Relaxed structures from a DFT study of gaseous MoCl3(NMe2); name: trichloro(dimethylamido)molybdenum

They can include metastable forms and fragments. An ion may have rearranged or come apart. Learned potentials proposed many of the starting structures.

The cation of MoCl3(NMe2) (2 C, 3 Cl, 6 H, 1 Mo and 1 N atoms, charge +1, doublet), relaxed in ωB97X-D3(BJ):
13
pbc="F F F"
Mo 0.741 1 -1.134
Cl -0.443 0.654 -2.949
Cl 0.701 3.113 -0.611
Cl 2.811 0.276 -1.162
C -0.093 -1.469 -0.129
N -0.074 -0.025 0.133
C -0.716 0.414 1.375
H 0.408 -1.702 -1.081
H -1.138 -1.812 -0.187
H 0.436 -1.99 0.685
H -0.65 1.504 1.476
H -0.21 -0.068 2.226
H -1.773 0.106 1.357

The anion of MoCl3(NMe2) (2 C, 3 Cl, 6 H, 1 Mo and 1 N atoms, charge -1, quartet), relaxed in ωB97X-D3(BJ):
13
pbc="F F F"
Mo 1.145 1.14 -0.755
Cl 0.583 2.155 -2.799
Cl 0.829 3.091 0.627
Cl 2.774 -0.402 -1.643
C -0.015 -1.544 -0.067
N 0.056 -0.125 0.238
C -1.084 0.289 1.041
H 0.857 -1.855 -0.655
H -0.933 -1.791 -0.639
H -0.039 -2.136 0.869
H -1.02 1.358 1.278
H -1.111 -0.28 1.992
H -2.041 0.1 0.514
